Relaxed structures from a DFT study of these cases:
- a Ge dangling bond (backed by two Si and one Ge) with added H near the interface of SiO2 on relaxed Si0.5Ge0.5(001)
- a Ge dangling bond (backed by two Si and one Ge) near the interface of SiO2 on relaxed Si0.5Ge0.5(001)

They can include metastable forms and reference structures, such as a clean host or a free molecule. Learned potentials proposed many of the starting structures, and made any amorphous part.

A periodic cell (Ge47H5O72Si89, net moment 1 μB), relaxed in HSE06:
213
Lattice="11.1006 0 0 0 11.1006 0 0.0499 0.6202 30.3851" pbc="T T T"
O 10.402 5.573 0.139
O 10.939 0.369 0.336
O 5.358 9.198 0.411
Ge 6.623 1.184 0.511
Ge 1.663 7.339 0.488
O 3.523 10.968 0.457
Si 4.68 4.809 0.721
Si 0.947 1.483 0.786
Si 6.6 6.318 0.755
Si 9.915 10.285 0.818
Si 9.495 4.471 0.911
Si 5.836 8.323 1.714
Si 2.695 0.342 1.821
Ge 5.612 2.948 1.917
Si 2.831 5.763 1.884
Ge 0.095 8.582 1.939
Si 8.216 0.193 2.031
Ge 10.955 3.053 2.089
Si 8.178 5.668 2.336
Ge 4.213 7.21 3.225
Ge 4.105 1.613 3.289
Si 1.421 4.402 3.289
Si 6.964 9.78 3.281
Si 1.52 9.92 3.306
Ge 9.713 7.201 3.356
Ge 9.583 1.591 3.454
Si 6.916 4.182 3.551
Ge 5.517 0.101 4.637
Ge 0.023 0.145 4.699
Si 2.739 3.014 4.677
Ge 0.014 5.733 4.718
Ge 5.49 5.701 4.724
Si 2.846 8.556 4.701
Si 8.357 8.581 4.739
Si 8.312 2.937 4.922
Ge 1.418 1.585 6.097
Si 4.054 4.358 6.092
Ge 1.446 7.143 6.091
Ge 6.977 7.138 6.055
Si 4.15 9.905 6.117
Si 9.715 9.908 6.136
Ge 6.924 1.473 6.153
Si 9.715 4.363 6.156
Ge 5.456 2.957 7.423
Si 2.782 0.156 7.494
Ge 0.028 2.991 7.524
Si 2.752 5.711 7.51
Si 8.331 5.768 7.45
Ge 0.028 8.536 7.516
Ge 5.573 8.542 7.485
Si 8.336 11.22 7.537
Si 6.725 4.558 8.631
Ge 9.774 1.489 8.894
Ge 4.132 1.558 8.911
Si 1.432 4.34 8.913
Ge 4.117 7.149 8.868
Ge 9.692 7.107 8.905
Si 1.46 9.88 8.91
Si 6.985 9.868 8.908
H 7.663 3.638 9.607
Si 2.792 2.982 10.29
Ge 5.499 5.746 10.261
Ge 11.102 5.665 10.293
Si 2.798 8.528 10.288
Si 8.329 8.518 10.286
Ge 0.069 11.214 10.316
Ge 5.592 11.25 10.288
Si 8.637 2.694 10.555
Ge 1.467 1.581 11.714
Si 4.159 4.329 11.663
Ge 1.449 7.064 11.668
Ge 6.979 7.086 11.669
Si 4.189 9.87 11.664
Si 9.696 9.862 11.654
Ge 7.012 1.497 11.773
Si 9.789 4.293 11.771
Si 8.33 5.647 13.037
Ge 11.085 8.466 12.999
Si 2.87 11.249 13.039
Ge 5.62 3.044 13.061
Si 2.79 5.63 13.086
Ge 5.559 8.491 13.087
Si 8.388 11.184 13.113
Ge 0.099 2.992 13.183
Si 1.409 9.873 14.274
Ge 4.281 1.567 14.43
Ge 9.727 6.982 14.42
Ge 9.722 1.561 14.49
Si 6.958 4.433 14.521
Ge 4.086 7.078 14.471
Si 7.048 9.795 14.455
Si 1.511 4.312 14.614
Si 2.633 8.511 15.731
Si 8.337 3.02 15.816
Si 8.407 8.423 15.797
Ge 0.104 11.204 15.778
Ge 5.734 11.224 15.818
Si 2.871 2.852 15.918
Ge 0.074 5.727 15.977
Ge 5.532 5.825 15.963
Ge 3.763 10.244 16.866
Si 2.033 0.839 16.978
Si 10.208 9.399 16.959
Si 0.843 7.748 17.099
Si 7.143 1.552 17.164
Ge 9.839 4.14 17.337
Si 4.251 4.25 17.262
Si 6.972 7.285 17.284
H 10.826 3.064 17.813
O 8.365 0.914 18.085
O 7.639 6.157 18.238
O 6.393 8.428 18.321
H 3.954 9.857 18.327
Si 5.51 2.624 18.428
O 3.288 5.065 18.361
O 9.811 9.843 18.499
O 1.843 0.742 18.637
O 1.056 7.648 18.748
O 4.336 1.548 18.828
Si 8.811 5.434 19.076
Si 8.916 10.989 19.203
O 0.885 5.186 19.522
Si 2.898 1.549 19.562
O 2.237 3.003 19.622
Si 2.369 4.582 19.606
O 9.837 6.585 19.599
O 6.186 3.09 19.824
Si 0.333 6.677 19.821
Si 6.556 9.074 19.797
O 7.598 10.301 19.846
O 9.842 0.66 20.303
O 5.111 9.606 20.326
O 8.118 4.752 20.379
Si 6.68 4.194 20.874
O 5.555 5.352 20.93
O 7.06 7.957 20.873
O 2.974 5.007 21.03
O 3.156 1.031 21.052
O 3.906 7.414 21.106
O 0.659 7.125 21.331
Si 4.186 5.895 21.575
Si 4.32 8.906 21.563
Si 10.409 11.4 21.784
O 3.023 9.732 22.021
O 9.915 9.887 22.015
O 0.909 11.408 22.037
Si 2.506 11.258 22.231
O 6.835 3.459 22.289
Si 6.825 7.957 22.477
O 5.418 8.73 22.763
O 9.744 1.278 22.871
Si 0.517 6.891 22.918
O 6.808 6.454 23.045
O 4.166 5.782 23.186
O 10.984 5.454 23.28
O 7.999 8.682 23.261
Si 9.529 9.103 23.358
O 1.938 7.054 23.648
O 10.598 7.942 23.564
O 3.044 0.644 23.675
Si 6.505 3.043 23.807
O 5.113 2.249 23.921
Si 9.23 1.969 24.231
O 9.74 3.472 24.208
O 7.622 1.989 24.297
Si 3.183 6.324 24.354
Si 10.063 4.992 24.524
Si 7.116 5.914 24.543
O 9.563 10.017 24.65
Si 3.999 1.414 24.733
O 6.513 4.414 24.687
O 8.715 5.86 24.69
O 2.73 5.066 25.24
O 3.929 7.4 25.29
O 3.088 2.487 25.511
O 9.776 1.265 25.579
O 6.495 6.967 25.611
O 4.663 11.528 25.844
O 10.856 5.114 25.916
Si 10.124 10.823 25.885
O 0.625 10.629 26.021
Si 3.133 3.9 26.267
Si 5.159 7.576 26.323
O 5.227 9.134 26.763
O 4.563 4.179 26.958
Si 4.472 10.529 27.117
O 9.44 10.25 27.235
O 2.882 10.294 27.31
Si 1.409 10.906 27.413
O 2.103 3.861 27.481
Si 10.581 5.04 27.496
O 1.333 1.384 27.678
O 4.925 6.695 27.658
O 9.079 5.552 27.834
O 10.769 3.515 28.051
Si 5.122 5.151 28.114
O 0.544 6.037 28.209
Si 1.141 2.859 28.271
O 6.67 4.721 28.266
O 4.989 11.143 28.541
Si 10.132 9.699 28.586
O 0.593 10.165 28.596
O 10.184 8.103 28.735
Si 7.943 5.406 28.97
Si 0.135 7.051 29.404
O 4.383 4.996 29.544
H 7.376 2.325 29.65
O 7.415 6.8 29.649
O 1.551 2.834 29.824
O 9.311 10.316 29.824
O 8.548 4.452 30.149
Si 5.032 11.27 30.18
H 2.746 8.951 30.343

A periodic cell (Ge47H5O72Si89, net moment 1 μB), relaxed in HSE06:
213
Lattice="11.1006 0 0 0 11.1006 0 0.0499 0.6202 30.3851" pbc="T T T"
O 10.421 5.565 0.148
O 10.941 0.371 0.34
O 5.361 9.194 0.421
Ge 6.633 1.172 0.529
Ge 1.676 7.335 0.499
O 3.529 10.968 0.46
Si 4.696 4.8 0.72
Si 0.948 1.484 0.793
Si 6.611 6.31 0.755
Si 9.921 10.285 0.824
Si 9.509 4.468 0.921
Si 5.847 8.311 1.715
Si 2.698 0.343 1.823
Ge 5.619 2.942 1.928
Si 2.853 5.755 1.887
Ge 0.1 8.581 1.944
Si 8.225 0.18 2.053
Ge 10.966 3.05 2.11
Si 8.186 5.667 2.341
Ge 4.229 7.2 3.237
Ge 4.115 1.599 3.297
Si 1.459 4.391 3.295
Si 6.979 9.748 3.291
Si 1.526 9.92 3.308
Ge 9.73 7.191 3.365
Ge 9.582 1.594 3.473
Si 6.927 4.178 3.557
Ge 5.53 11.176 4.626
Ge 0.027 0.144 4.703
Si 2.766 3.002 4.705
Ge 0.043 5.719 4.705
Ge 5.505 5.694 4.742
Si 2.853 8.553 4.701
Si 8.37 8.555 4.767
Si 8.309 2.945 4.947
Ge 6.892 1.466 6.144
Ge 1.412 1.586 6.109
Si 4.069 4.366 6.126
Si 9.735 4.388 6.149
Ge 1.447 7.149 6.086
Ge 6.979 7.124 6.097
Si 4.151 9.903 6.114
Si 9.712 9.92 6.145
Ge 5.454 2.946 7.472
Ge 0.012 2.989 7.535
Si 2.741 5.716 7.511
Si 8.379 5.781 7.483
Ge 0.037 8.55 7.508
Ge 5.572 8.55 7.492
Si 8.334 11.247 7.543
Si 2.781 11.252 7.492
H 8.132 3.138 7.764
Si 7.242 4.073 8.644
Ge 4.115 1.544 8.924
Ge 9.737 1.528 8.937
Si 1.429 4.336 8.914
Ge 4.176 7.086 8.86
Ge 9.718 7.136 8.913
Si 1.477 9.866 8.905
Si 6.991 9.877 8.907
Ge 5.588 5.643 10.234
Si 2.786 2.98 10.296
Ge 11.102 5.67 10.293
Si 2.831 8.488 10.288
Si 8.332 8.526 10.287
Ge 0.072 11.212 10.31
Ge 5.593 11.253 10.293
Si 8.413 2.921 10.364
Ge 1.462 1.576 11.711
Ge 7.009 1.562 11.727
Si 4.166 4.325 11.659
Si 9.724 4.309 11.724
Ge 1.45 7.062 11.666
Ge 6.984 7.074 11.652
Si 4.189 9.867 11.657
Si 9.701 9.865 11.651
Si 8.328 5.665 13.046
Ge 11.082 8.468 12.998
Si 2.864 11.246 13.036
Ge 0.053 2.989 13.135
Ge 5.602 3.04 13.072
Si 2.788 5.633 13.079
Ge 5.549 8.485 13.075
Si 8.386 11.222 13.071
Si 1.406 9.871 14.27
Ge 4.268 1.564 14.434
Ge 9.723 6.995 14.424
Si 7.046 9.819 14.415
Ge 9.713 1.565 14.484
Si 6.949 4.437 14.517
Ge 4.082 7.077 14.469
Si 1.475 4.308 14.577
Si 2.628 8.51 15.729
Si 8.329 3.023 15.81
Si 8.398 8.45 15.779
Ge 0.099 11.205 15.769
Ge 5.728 11.223 15.809
Si 2.839 2.852 15.9
Ge 0.064 5.727 15.969
Ge 5.526 5.826 15.962
Ge 3.759 10.243 16.863
Si 2.025 0.837 16.973
Si 10.202 9.403 16.955
Si 0.836 7.746 17.096
Si 7.139 1.551 17.159
Si 4.23 4.248 17.244
Ge 9.833 4.14 17.331
Si 6.966 7.301 17.271
H 10.819 3.064 17.808
O 8.36 0.921 18.085
O 7.654 6.18 18.215
O 6.387 8.437 18.316
H 3.949 9.858 18.324
Si 5.495 2.623 18.41
O 3.281 5.06 18.356
O 9.807 9.849 18.494
O 1.833 0.741 18.631
O 1.049 7.646 18.744
O 4.326 1.544 18.814
Si 8.807 5.44 19.065
Si 8.913 10.993 19.202
O 0.881 5.181 19.517
Si 2.891 1.545 19.557
O 2.234 2.999 19.622
Si 2.365 4.578 19.604
O 9.835 6.582 19.604
O 6.161 3.103 19.805
Si 0.332 6.673 19.82
Si 6.552 9.079 19.794
O 7.594 10.305 19.844
O 9.838 0.661 20.305
O 5.107 9.608 20.325
O 8.102 4.755 20.36
Si 6.666 4.197 20.86
O 5.548 5.361 20.925
O 7.058 7.96 20.867
O 3.158 1.026 21.046
O 2.969 5.007 21.026
O 3.896 7.417 21.101
O 0.665 7.117 21.33
Si 4.178 5.899 21.572
Si 4.317 8.906 21.561
Si 10.41 11.401 21.785
O 3.021 9.733 22.023
O 9.923 9.887 22.016
O 0.911 11.413 22.033
Si 2.507 11.259 22.23
O 6.824 3.456 22.273
Si 6.825 7.959 22.471
O 5.415 8.726 22.758
O 9.748 1.276 22.875
Si 0.516 6.882 22.916
O 6.816 6.455 23.037
O 4.163 5.786 23.182
O 10.985 5.444 23.276
O 7.996 8.691 23.254
Si 9.53 9.1 23.355
O 10.589 7.929 23.555
O 3.045 0.645 23.673
O 1.933 7.049 23.655
Si 6.503 3.043 23.795
O 5.113 2.245 23.917
Si 9.23 1.965 24.235
O 9.752 3.463 24.226
O 7.622 1.994 24.285
Si 3.183 6.322 24.356
Si 10.068 4.988 24.527
Si 7.118 5.913 24.535
Si 4.002 1.411 24.734
O 6.51 4.414 24.672
O 8.717 5.851 24.688
O 9.574 10.003 24.654
O 2.739 5.061 25.241
O 3.929 7.397 25.294
O 3.094 2.483 25.515
O 9.761 1.252 25.584
O 6.497 6.966 25.603
O 4.666 11.523 25.845
O 10.865 5.128 25.915
Si 10.124 10.814 25.891
O 0.627 10.635 26.027
Si 3.144 3.897 26.271
Si 5.164 7.572 26.323
O 5.229 9.129 26.765
O 4.577 4.173 26.956
Si 4.476 10.526 27.121
O 9.444 10.235 27.239
O 2.885 10.294 27.313
Si 1.413 10.908 27.419
O 2.119 3.861 27.49
Si 10.592 5.044 27.495
O 1.344 1.385 27.688
O 4.939 6.687 27.657
O 9.091 5.552 27.836
O 10.78 3.518 28.044
Si 5.137 5.144 28.114
O 0.555 6.039 28.213
Si 1.15 2.862 28.276
O 6.685 4.714 28.27
O 4.995 11.137 28.546
Si 10.137 9.695 28.595
O 0.597 10.166 28.6
O 10.194 8.101 28.752
Si 7.957 5.399 28.974
Si 0.149 7.048 29.414
O 4.396 4.987 29.543
H 7.4 2.312 29.675
O 7.429 6.795 29.651
O 1.548 2.842 29.832
O 9.315 10.318 29.83
O 8.566 4.449 30.154
Si 5.038 11.265 30.186
H 2.756 8.95 30.355

A periodic cell (Ge47H5O72Si89, charge -1), relaxed in HSE06:
213
Lattice="11.1006 0 0 0 11.1006 0 0.0499 0.6202 30.3851" pbc="T T T"
O 10.417 5.554 0.135
O 10.955 0.357 0.34
O 5.376 9.18 0.414
Ge 6.646 1.162 0.533
Ge 1.686 7.321 0.508
O 3.542 10.958 0.46
Si 4.707 4.792 0.731
Si 0.965 1.468 0.799
Si 6.622 6.303 0.768
Si 9.934 10.271 0.829
Si 9.52 4.451 0.923
Si 5.858 8.309 1.725
Si 2.715 0.329 1.832
Ge 5.631 2.93 1.934
Si 2.862 5.745 1.898
Ge 0.11 8.567 1.952
Si 8.237 0.163 2.054
Ge 10.989 3.042 2.109
Si 8.196 5.642 2.343
Ge 4.243 7.192 3.24
Ge 4.127 1.592 3.31
Si 1.475 4.381 3.316
Si 6.983 9.75 3.308
Si 1.542 9.906 3.312
Ge 9.731 7.173 3.364
Ge 9.603 1.577 3.46
Si 6.937 4.162 3.57
Ge 0.045 0.135 4.701
Si 2.802 3.006 4.729
Ge 0.047 5.716 4.717
Ge 5.498 5.67 4.748
Si 2.871 8.544 4.706
Ge 5.551 11.194 4.663
Si 8.372 8.531 4.768
Si 8.324 2.903 4.937
Ge 1.444 1.57 6.104
Si 9.746 4.341 6.137
Ge 1.469 7.135 6.091
Ge 6.992 7.078 6.095
Si 4.171 9.892 6.127
Si 9.734 9.891 6.128
Ge 6.902 1.495 6.204
Si 4.141 4.311 6.179
Si 2.825 0.171 7.506
Ge 0.037 2.967 7.523
Si 2.762 5.686 7.498
Si 8.398 5.721 7.469
Ge 5.584 8.516 7.497
Ge 0.068 8.553 7.509
Si 8.338 11.202 7.509
Ge 5.692 3.111 7.622
Ge 9.721 1.502 8.882
Ge 4.19 1.61 8.867
Si 1.435 4.331 8.911
Ge 4.116 7.114 8.868
Ge 9.729 7.13 8.871
Si 1.475 9.91 8.904
Si 6.988 9.867 8.905
Si 7.258 4.573 9.174
H 8.135 5.482 10.173
Si 8.406 2.876 10.304
Si 2.796 2.965 10.274
Ge 5.479 5.715 10.295
Ge 11.094 5.666 10.272
Si 2.796 8.518 10.283
Si 8.32 8.5 10.269
Ge 0.043 11.229 10.3
Ge 5.568 11.251 10.269
Si 9.675 9.862 11.633
Ge 7.003 1.543 11.694
Ge 1.446 1.591 11.698
Si 4.112 4.332 11.676
Si 9.69 4.297 11.67
Ge 1.431 7.062 11.655
Ge 6.936 7.106 11.669
Si 4.17 9.88 11.655
Ge 5.601 3.045 13.041
Si 8.3 5.66 13.008
Ge 11.063 8.471 12.982
Si 2.842 11.257 13.023
Ge 0.039 3.022 13.109
Si 2.759 5.641 13.091
Ge 5.54 8.524 13.086
Si 8.368 11.222 13.063
Si 1.388 9.875 14.259
Ge 4.257 1.58 14.413
Ge 9.693 6.993 14.399
Si 7.024 9.845 14.427
Ge 9.709 1.577 14.456
Si 6.938 4.442 14.501
Ge 4.069 7.096 14.459
Si 1.451 4.318 14.578
Si 2.611 8.517 15.724
Si 8.317 3.026 15.791
Si 8.382 8.456 15.766
Ge 0.082 11.216 15.754
Ge 5.711 11.248 15.812
Si 2.827 2.865 15.888
Ge 5.513 5.835 15.947
Ge 0.04 5.743 15.956
Si 10.187 9.411 16.939
Ge 3.74 10.255 16.853
Si 2.008 0.849 16.959
Si 0.818 7.756 17.086
Si 7.128 1.569 17.154
Si 4.219 4.258 17.232
Ge 9.815 4.151 17.311
Si 6.954 7.307 17.258
H 10.804 3.083 17.805
O 8.342 0.937 18.096
O 7.638 6.196 18.223
O 6.374 8.444 18.311
H 3.923 9.873 18.318
Si 5.483 2.636 18.398
O 3.275 5.062 18.36
O 9.792 9.858 18.484
O 1.818 0.755 18.624
O 1.03 7.649 18.741
O 4.316 1.552 18.804
Si 8.795 5.441 19.05
Si 8.902 10.999 19.194
Si 2.884 1.549 19.545
O 0.874 5.182 19.522
O 2.227 3.002 19.642
Si 2.358 4.58 19.603
O 9.822 6.576 19.612
O 6.13 3.107 19.811
Si 0.319 6.673 19.813
Si 6.546 9.082 19.785
O 7.591 10.305 19.849
O 9.832 0.659 20.304
O 8.091 4.75 20.348
O 5.104 9.614 20.328
Si 6.658 4.199 20.852
O 5.545 5.368 20.932
O 7.049 7.961 20.861
O 3.157 1.018 21.034
O 2.961 5.014 21.029
O 3.89 7.422 21.104
O 0.657 7.117 21.328
Si 4.172 5.902 21.57
Si 4.315 8.91 21.561
Si 10.41 11.4 21.778
O 3.02 9.734 22.03
O 9.933 9.883 22.017
O 0.91 11.418 22.032
Si 2.507 11.263 22.223
O 6.827 3.459 22.267
Si 6.823 7.96 22.464
O 5.414 8.725 22.759
O 9.746 1.27 22.874
Si 0.513 6.879 22.912
O 6.821 6.457 23.035
O 4.161 5.791 23.183
O 7.995 8.694 23.244
O 10.986 5.439 23.277
Si 9.53 9.096 23.352
O 10.584 7.922 23.557
O 3.046 0.653 23.668
O 1.929 7.047 23.656
Si 6.505 3.044 23.787
O 5.119 2.242 23.909
Si 9.232 1.96 24.233
O 9.759 3.457 24.228
O 7.624 1.997 24.282
Si 3.181 6.323 24.357
Si 10.072 4.984 24.529
Si 7.119 5.911 24.532
Si 4.007 1.412 24.73
O 6.508 4.414 24.667
O 8.717 5.843 24.688
O 9.569 9.996 24.653
O 2.74 5.061 25.244
O 3.928 7.397 25.295
O 3.105 2.489 25.512
O 9.759 1.244 25.583
O 6.498 6.966 25.598
O 4.673 11.524 25.839
O 10.867 5.122 25.916
Si 10.126 10.806 25.889
O 0.63 10.628 26.016
Si 3.151 3.899 26.274
Si 5.166 7.571 26.322
O 5.236 9.13 26.756
O 4.584 4.18 26.956
Si 4.483 10.527 27.119
O 9.452 10.227 27.239
O 2.891 10.293 27.295
Si 1.419 10.904 27.407
O 2.127 3.854 27.491
Si 10.599 5.04 27.5
O 1.346 1.383 27.664
O 4.945 6.689 27.656
O 9.097 5.546 27.836
O 10.789 3.511 28.042
Si 5.146 5.146 28.12
O 0.566 6.032 28.21
Si 1.158 2.852 28.276
O 6.695 4.714 28.263
O 4.999 11.131 28.544
Si 10.15 9.687 28.595
O 0.609 10.163 28.59
O 10.212 8.093 28.741
Si 7.966 5.393 28.981
Si 0.162 7.04 29.418
O 4.408 4.988 29.546
H 7.406 2.292 29.669
O 7.436 6.786 29.656
O 1.563 2.816 29.825
O 9.331 10.308 29.828
O 8.577 4.433 30.149
Si 5.052 11.255 30.191
H 2.76 8.934 30.346

A periodic cell (Ge47H5O72Si89, net moment 1 μB), relaxed in HSE06:
213
Lattice="11.1006 0 0 0 11.1006 0 0.0499 0.6202 30.3851" pbc="T T T"
O 10.44 5.559 0.145
O 10.96 0.368 0.348
O 5.382 9.192 0.423
Ge 6.653 1.165 0.526
Ge 1.692 7.327 0.496
O 3.551 10.966 0.463
Si 4.711 4.801 0.724
Si 0.971 1.48 0.796
Si 6.628 6.311 0.762
Si 9.94 10.278 0.822
Si 9.53 4.461 0.92
Si 5.863 8.315 1.724
Si 2.72 0.337 1.827
Ge 5.642 2.937 1.922
Si 2.865 5.751 1.892
Ge 0.12 8.574 1.94
Si 8.242 0.17 2.05
Ge 10.995 3.05 2.113
Si 8.205 5.655 2.34
Ge 4.241 7.2 3.235
Ge 4.136 1.605 3.3
Si 1.481 4.392 3.316
Si 6.992 9.758 3.31
Si 1.546 9.912 3.306
Ge 9.741 7.186 3.357
Ge 9.609 1.58 3.457
Si 6.943 4.171 3.557
Ge 0.05 0.138 4.697
Ge 5.543 0.097 4.656
Si 2.806 3.005 4.725
Ge 0.053 5.728 4.713
Ge 5.516 5.689 4.731
Si 2.872 8.551 4.703
Si 8.384 8.54 4.766
Si 8.339 2.925 4.925
Ge 1.445 1.574 6.101
Si 9.759 4.35 6.134
Ge 1.469 7.145 6.093
Ge 6.999 7.091 6.088
Si 4.174 9.894 6.125
Si 9.742 9.895 6.133
Ge 6.947 1.482 6.179
Si 4.128 4.359 6.157
Si 2.811 0.158 7.497
Ge 0.044 2.971 7.52
Ge 5.57 2.991 7.54
Si 2.756 5.703 7.511
Si 8.386 5.711 7.463
Ge 0.061 8.548 7.519
Ge 5.591 8.523 7.492
Si 8.355 11.201 7.526
Ge 9.732 1.515 8.886
Ge 4.152 1.568 8.922
Si 1.431 4.334 8.914
Ge 4.126 7.125 8.865
Ge 9.713 7.115 8.88
Si 1.468 9.903 8.914
Si 6.99 9.866 8.908
Si 7.131 4.439 9.02
H 7.978 5.343 10.044
Si 8.399 2.889 10.297
Si 2.782 2.974 10.293
Ge 5.484 5.714 10.293
Ge 11.089 5.662 10.283
Si 2.798 8.515 10.291
Si 8.316 8.497 10.275
Ge 0.041 11.232 10.31
Ge 5.581 11.237 10.293
Si 9.678 9.858 11.637
Ge 1.444 1.586 11.712
Ge 7.001 1.554 11.702
Si 4.123 4.322 11.684
Si 9.699 4.282 11.685
Ge 1.428 7.064 11.661
Ge 6.931 7.108 11.679
Si 4.168 9.873 11.668
Si 8.3 5.655 13.011
Ge 11.066 8.472 12.991
Si 2.845 11.255 13.035
Ge 0.038 3.008 13.128
Ge 5.601 3.04 13.058
Si 2.762 5.642 13.09
Ge 5.534 8.517 13.1
Si 8.373 11.223 13.062
Si 1.389 9.874 14.269
Ge 4.256 1.574 14.427
Ge 9.695 6.99 14.4
Si 7.027 9.845 14.427
Ge 9.704 1.57 14.471
Si 6.939 4.441 14.509
Ge 4.066 7.088 14.472
Si 1.454 4.318 14.581
Si 2.612 8.515 15.731
Si 8.318 3.027 15.801
Si 8.382 8.454 15.765
Ge 0.082 11.212 15.765
Ge 5.714 11.244 15.819
Si 2.827 2.863 15.895
Ge 0.04 5.74 15.961
Ge 5.515 5.831 15.956
Si 10.185 9.407 16.945
Ge 3.744 10.251 16.86
Si 2.01 0.846 16.967
Si 0.818 7.754 17.092
Si 7.13 1.567 17.163
Si 4.221 4.255 17.241
Ge 9.82 4.147 17.322
Si 6.956 7.307 17.264
H 10.813 3.075 17.794
O 8.352 0.933 18.088
O 7.649 6.189 18.21
O 6.379 8.443 18.312
H 3.932 9.866 18.322
Si 5.483 2.631 18.411
O 3.276 5.07 18.354
O 9.786 9.85 18.485
O 1.82 0.75 18.627
O 1.031 7.649 18.741
O 4.316 1.544 18.803
Si 8.798 5.442 19.058
Si 8.902 10.998 19.198
O 0.875 5.183 19.513
Si 2.884 1.548 19.55
O 2.232 3.005 19.617
Si 2.361 4.583 19.6
O 9.825 6.579 19.61
O 6.132 3.105 19.818
Si 0.323 6.673 19.818
Si 6.545 9.084 19.79
O 7.583 10.313 19.843
O 9.834 0.657 20.302
O 8.089 4.751 20.347
O 5.099 9.611 20.323
Si 6.656 4.201 20.86
O 5.545 5.373 20.928
O 7.053 7.967 20.863
O 3.152 1.029 21.04
O 2.965 5.01 21.024
O 3.885 7.422 21.101
O 0.664 7.113 21.328
Si 4.172 5.905 21.57
Si 4.31 8.91 21.56
Si 10.407 11.398 21.781
O 3.016 9.739 22.024
O 9.932 9.879 22.011
O 0.907 11.422 22.035
Si 2.503 11.266 22.228
O 6.825 3.464 22.273
Si 6.823 7.966 22.468
O 5.41 8.727 22.756
O 9.733 1.265 22.873
Si 0.515 6.875 22.914
O 6.823 6.462 23.036
O 4.159 5.792 23.181
O 7.99 8.707 23.249
O 10.993 5.433 23.275
Si 9.53 9.095 23.349
O 10.574 7.912 23.548
O 3.044 0.652 23.671
O 1.928 7.051 23.66
Si 6.501 3.048 23.793
O 5.112 2.251 23.913
Si 9.226 1.959 24.233
O 9.756 3.455 24.221
O 7.618 1.998 24.287
Si 3.183 6.326 24.358
Si 10.072 4.979 24.523
Si 7.123 5.915 24.532
Si 4.004 1.414 24.732
O 6.507 4.42 24.671
O 8.721 5.843 24.685
O 9.588 9.994 24.65
O 2.746 5.064 25.245
O 3.933 7.399 25.295
O 3.1 2.486 25.52
O 9.756 1.245 25.582
O 6.505 6.97 25.6
O 4.672 11.525 25.84
O 10.868 5.115 25.913
Si 10.131 10.809 25.887
O 0.635 10.641 26.024
Si 3.152 3.9 26.273
Si 5.171 7.574 26.32
O 5.238 9.131 26.761
O 4.585 4.176 26.961
Si 4.486 10.528 27.116
O 9.454 10.226 27.236
O 2.895 10.296 27.31
Si 1.423 10.909 27.414
O 2.128 3.862 27.493
Si 10.601 5.04 27.494
O 1.352 1.385 27.689
O 4.95 6.69 27.656
O 9.1 5.551 27.838
O 10.791 3.517 28.051
Si 5.147 5.148 28.117
O 0.565 6.039 28.204
Si 1.161 2.861 28.278
O 6.694 4.714 28.276
O 5.006 11.133 28.544
Si 10.15 9.691 28.592
O 0.61 10.162 28.595
O 10.205 8.098 28.756
Si 7.97 5.397 28.978
Si 0.164 7.044 29.409
O 4.408 4.996 29.547
H 7.424 2.304 29.673
O 7.443 6.792 29.657
O 1.567 2.837 29.833
O 9.332 10.319 29.827
O 8.584 4.444 30.154
Si 5.057 11.261 30.183
H 2.775 8.941 30.355
